Relaxed structures: AlAs/AlP on GaAs0.5P0.5(110)

Each layer is strained to the substrate's lattice, and an alloy is one quasirandom cell.

A superlattice of the two layers (Al16As8P8), relaxed in r2SCAN:
32
Lattice="3.9195 0 0 0 5.543 0 0 0 31.572" pbc="T T T"
Al 0 0.044 0.992
As 1.96 4.154 1.011
As 0 1.385 3.037
Al 1.96 2.809 3.048
Al 0 0.034 5.072
As 1.96 4.159 5.08
As 0 1.386 7.106
Al 1.96 2.804 7.11
Al 0 0.033 9.137
As 1.96 4.157 9.142
As 0 1.387 11.168
Al 1.96 2.806 11.176
Al 0 0.037 13.2
As 1.96 4.157 13.211
As 0 1.382 15.237
Al 1.96 2.816 15.256
P 1.96 4.154 17.21
Al 0 5.505 17.228
P 0 1.378 19.127
Al 1.96 2.742 19.117
P 1.96 4.148 21.032
Al 0 5.517 21.04
Al 1.96 2.747 22.95
P 0 1.378 22.954
P 1.96 4.149 24.866
Al 0 5.518 24.87
P 0 1.377 26.788
Al 1.96 2.746 26.78
P 1.96 4.15 28.693
Al 0 5.513 28.703
P 0 1.383 30.61
Al 1.96 2.733 30.592
